Relaxed structures from a DFT study of CH adsorbed on Rh(111) precovered with 4.0 CHC per nm²

They can include metastable forms and reference structures, such as a clean host or a free molecule. Learned potentials proposed many of the starting structures, and made any amorphous part.

A slab (C9H5Rh64), relaxed in rev-vdW-DF2 with the first 32 atoms held:
78
Lattice="10.7803 0 0 -5.3901 9.336 0 0 0 22.5" pbc="T T F"
Rh 0 1.556 6
Rh 2.695 1.556 6
Rh 5.39 1.556 6
Rh 8.085 1.556 6
Rh -1.347 3.89 6
Rh 1.347 3.89 6
Rh 4.043 3.89 6
Rh 6.738 3.89 6
Rh -2.695 6.224 6
Rh 0 6.224 6
Rh 2.695 6.224 6
Rh 5.39 6.224 6
Rh -4.043 8.558 6
Rh -1.348 8.558 6
Rh 1.348 8.558 6
Rh 4.043 8.558 6
Rh 1.347 0.778 8.2
Rh 4.043 0.778 8.2
Rh 6.738 0.778 8.2
Rh 9.433 0.778 8.2
Rh 0 3.112 8.2
Rh 2.695 3.112 8.2
Rh 5.39 3.112 8.2
Rh 8.085 3.112 8.2
Rh -1.347 5.446 8.2
Rh 1.347 5.446 8.2
Rh 4.043 5.446 8.2
Rh 6.738 5.446 8.2
Rh -2.695 7.78 8.2
Rh 0 7.78 8.2
Rh 2.695 7.78 8.2
Rh 5.39 7.78 8.2
Rh -4.037 6.998 10.33
Rh 2.708 0.005 10.359
Rh 5.389 0.007 10.36
Rh 8.075 0.011 10.376
Rh 10.766 0.009 10.35
Rh 4.049 2.323 10.351
Rh 6.723 2.324 10.357
Rh -1.352 2.358 10.374
Rh 1.346 2.357 10.364
Rh -2.686 4.677 10.396
Rh -0.003 4.668 10.409
Rh 2.684 4.66 10.365
Rh 5.397 4.657 10.383
Rh -1.341 6.988 10.393
Rh 1.333 6.991 10.373
Rh 4.029 7.006 10.355
Rh -0.011 1.557 12.523
Rh 4.02 3.934 12.549
Rh 2.701 6.224 12.53
Rh -1.388 8.541 12.538
Rh 2.651 1.548 12.55
Rh 8.155 1.497 12.576
Rh 6.732 3.909 12.55
Rh 5.306 6.171 12.56
Rh 1.424 8.502 12.557
Rh 4.069 8.543 12.64
Rh -4.046 8.673 12.555
Rh -2.744 6.261 12.663
Rh -1.376 3.88 12.782
Rh 1.361 3.869 12.822
Rh -0.015 6.257 12.794
Rh 5.366 1.511 13.415
C 6.669 7.057 13.779
C -0.045 8.945 13.941
C 7.028 2.419 13.96
C 3.716 2.466 13.968
C -0.024 4.673 13.993
C 5.493 7.728 14.106
C 7.933 3.421 14.258
C 2.858 3.509 14.284
C 0.445 7.689 14.271
H -0.048 4.68 15.096
H 5.109 7.958 15.105
H 8.075 3.921 15.223
H 2.772 4.045 15.237
H 0.853 7.352 15.231

A slab (C9H5Rh64), relaxed in rev-vdW-DF2 with the first 32 atoms held:
78
Lattice="10.7803 0 0 -5.3901 9.336 0 0 0 22.5" pbc="T T F"
Rh 0 1.556 6
Rh 2.695 1.556 6
Rh 5.39 1.556 6
Rh 8.085 1.556 6
Rh -1.347 3.89 6
Rh 1.347 3.89 6
Rh 4.043 3.89 6
Rh 6.738 3.89 6
Rh -2.695 6.224 6
Rh 0 6.224 6
Rh 2.695 6.224 6
Rh 5.39 6.224 6
Rh -4.043 8.558 6
Rh -1.348 8.558 6
Rh 1.348 8.558 6
Rh 4.043 8.558 6
Rh 1.347 0.778 8.2
Rh 4.043 0.778 8.2
Rh 6.738 0.778 8.2
Rh 9.433 0.778 8.2
Rh 0 3.112 8.2
Rh 2.695 3.112 8.2
Rh 5.39 3.112 8.2
Rh 8.085 3.112 8.2
Rh -1.347 5.446 8.2
Rh 1.347 5.446 8.2
Rh 4.043 5.446 8.2
Rh 6.738 5.446 8.2
Rh -2.695 7.78 8.2
Rh 0 7.78 8.2
Rh 2.695 7.78 8.2
Rh 5.39 7.78 8.2
Rh -4.036 7.001 10.329
Rh 2.708 0.005 10.377
Rh 5.388 0.016 10.359
Rh 8.075 0.001 10.377
Rh 10.765 0.011 10.352
Rh 4.051 2.335 10.352
Rh 6.726 2.329 10.36
Rh -1.352 2.352 10.373
Rh 1.343 2.35 10.363
Rh -2.682 4.671 10.395
Rh -0.007 4.672 10.408
Rh 2.671 4.658 10.367
Rh 5.397 4.654 10.36
Rh -1.343 6.993 10.399
Rh 1.328 6.996 10.375
Rh 4.028 7.008 10.352
Rh -0.014 1.55 12.528
Rh 2.629 1.559 12.545
Rh 4.021 3.937 12.546
Rh 6.723 3.923 12.55
Rh 2.698 6.218 12.527
Rh 8.155 1.51 12.558
Rh 5.294 6.17 12.559
Rh 1.417 8.52 12.569
Rh 4.063 8.538 12.632
Rh -1.381 8.564 12.559
Rh -4.046 8.661 12.556
Rh -2.744 6.254 12.662
Rh -1.39 3.888 12.79
Rh 1.366 3.884 12.833
Rh -0.018 6.251 12.779
Rh 5.371 1.593 13.419
C 6.668 7.039 13.776
C 7.028 2.532 13.95
C 3.738 2.575 13.963
C -0.033 4.687 13.995
C -0.032 9.031 13.961
C 5.497 7.718 14.104
C 2.4 2.756 14.289
C 8.355 2.782 14.267
C 0.361 7.737 14.261
H -0.055 4.703 15.098
H 5.112 7.943 15.104
H 1.897 2.525 15.236
H 8.854 2.628 15.231
H 0.691 7.353 15.234
